Relaxed structures: P-6m2 MoP(10-10) on R-3m CuRhO2(10-14)

2 cells of MoP(10-10) on 1 of CuRhO2(10-14), with [0001] along [1-210]; the film is strained by +3.8% and −3.4% in the plane and +0.6% along its normal. The learned potential PET-MAD placed the film on the substrate, for up to three pairs of terminations. DFT then relaxed up to 6 Å on each side of the interface, with the rest of the substrate held and the rest of the film rigid, and the same atoms of each slab alone.

The interface (10 Cu, 10 Mo, 20 O, 10 P and 10 Rh atoms), relaxed in r2SCAN+rVV10:
60
Lattice="3.0719 0 0 0 6.7063 0 0 0 50.4" pbc="T T F"
O 3.069 3.309 7.454
Rh 1.532 3.411 8.546
Cu 1.534 1.103 9.139
O 1.535 6.052 9.572
O 3.069 3.777 9.882
Rh 3.071 5.554 10.752
Cu 3.068 2.244 10.888
O 3.071 0.627 11.778
O 1.536 5.114 12.075
Rh 1.536 0.21 13.039
Cu 1.536 3.563 13.039
O 1.536 2.011 14.006
O 0 6.521 14.329
Rh 0 1.617 15.296
Cu 0 4.97 15.296
O 0 3.418 16.263
O 1.536 1.222 16.587
Rh 1.536 3.024 17.554
Cu 1.536 6.377 17.554
O 1.536 4.825 18.521
O 0 2.629 18.845
Cu 0 1.078 19.812
Rh 0 4.431 19.812
O 0 6.233 20.779
O 1.536 4.036 21.103
Cu 1.536 2.485 22.07
Rh 1.536 5.838 22.07
O 1.536 0.933 23.037
O 0 5.444 23.361
Rh 0 0.551 24.322
Cu 0 3.899 24.357
O 0 2.342 25.316
O 1.536 0.126 25.579
Cu 1.536 5.169 26.332
Rh 1.536 1.877 26.642
O 1.536 3.704 27.465
O 0 1.264 27.761
Rh 0 4.523 28.494
O 1.536 5.624 29.315
Cu 0 2.115 29.43
P 1.536 5.595 30.914
P 1.536 2.145 31.007
Mo 3.072 3.869 31.837
Mo 0 0.503 31.959
P 1.536 3.88 33.747
P 1.536 0.517 33.832
Mo 0 2.216 34.696
Mo 0 5.534 34.691
P 1.536 2.195 36.577
P 1.536 5.548 36.577
Mo 0 0.518 37.501
Mo 0 3.871 37.501
P 1.534 0.519 39.388
P 1.534 3.872 39.388
Mo 3.071 2.194 40.313
Mo 3.071 5.547 40.313
P 1.536 2.191 42.236
P 1.536 5.544 42.236
Mo 0 0.515 42.912
Mo 0 3.868 42.912

The slab of R-3m CuRhO2(10-14) alone (10 Cu, 20 O and 10 Rh atoms), relaxed in r2SCAN+rVV10:
40
Lattice="3.0719 0 0 0 6.7063 0 0 0 35.84" pbc="T T F"
O 3.069 3.309 6.689
Rh 1.532 3.411 7.781
Cu 1.534 1.103 8.374
O 1.535 6.052 8.807
O 3.069 3.777 9.117
Rh 3.071 5.554 9.987
Cu 3.068 2.244 10.123
O 3.071 0.627 11.014
O 1.536 5.114 11.309
Rh 1.536 0.21 12.274
Cu 1.536 3.563 12.274
O 1.536 2.011 13.241
O 0 6.521 13.565
Rh 0 1.617 14.531
Cu 0 4.97 14.531
O 0 3.418 15.498
O 1.536 1.222 15.822
Rh 1.536 3.024 16.789
Cu 1.536 6.377 16.789
O 1.536 4.825 17.756
O 0 2.629 18.08
Cu 0 1.078 19.047
Rh 0 4.431 19.047
O 0 6.233 20.014
O 1.536 4.036 20.338
Cu 1.536 2.485 21.305
Rh 1.536 5.838 21.305
O 1.536 0.933 22.272
O 0 5.444 22.596
Rh 0 0.544 23.557
Cu 0 3.896 23.578
O 0 2.342 24.538
O 1.536 0.122 24.816
Cu 1.536 5.22 25.716
Rh 1.536 1.899 25.849
O 1.536 3.683 26.718
O 0 1.409 27.042
Cu 0.002 6.344 27.479
Rh 0 4.025 28.07
O 1.536 4.099 29.135

The strained slab of P-6m2 MoP(10-10) alone (10 Mo and 10 P atoms), relaxed in r2SCAN+rVV10:
20
Lattice="3.0719 0 0 0 6.7063 0 0 0 25.6" pbc="T T F"
P 1.535 2.24 6.788
P 1.535 5.593 6.788
Mo 0 0.564 7.8
Mo 0 3.917 7.8
P 1.536 0.564 9.655
P 1.536 3.917 9.655
Mo 0 2.24 10.56
Mo 0 5.593 10.56
P 1.536 2.24 12.443
P 1.536 5.594 12.443
Mo 0 0.564 13.368
Mo 0 3.917 13.368
P 1.534 0.565 15.254
P 1.534 3.918 15.254
Mo 3.072 2.239 16.179
Mo 3.072 5.593 16.179
P 1.536 2.237 18.102
P 1.536 5.59 18.102
Mo 0.001 0.561 18.779
Mo 0.001 3.914 18.779
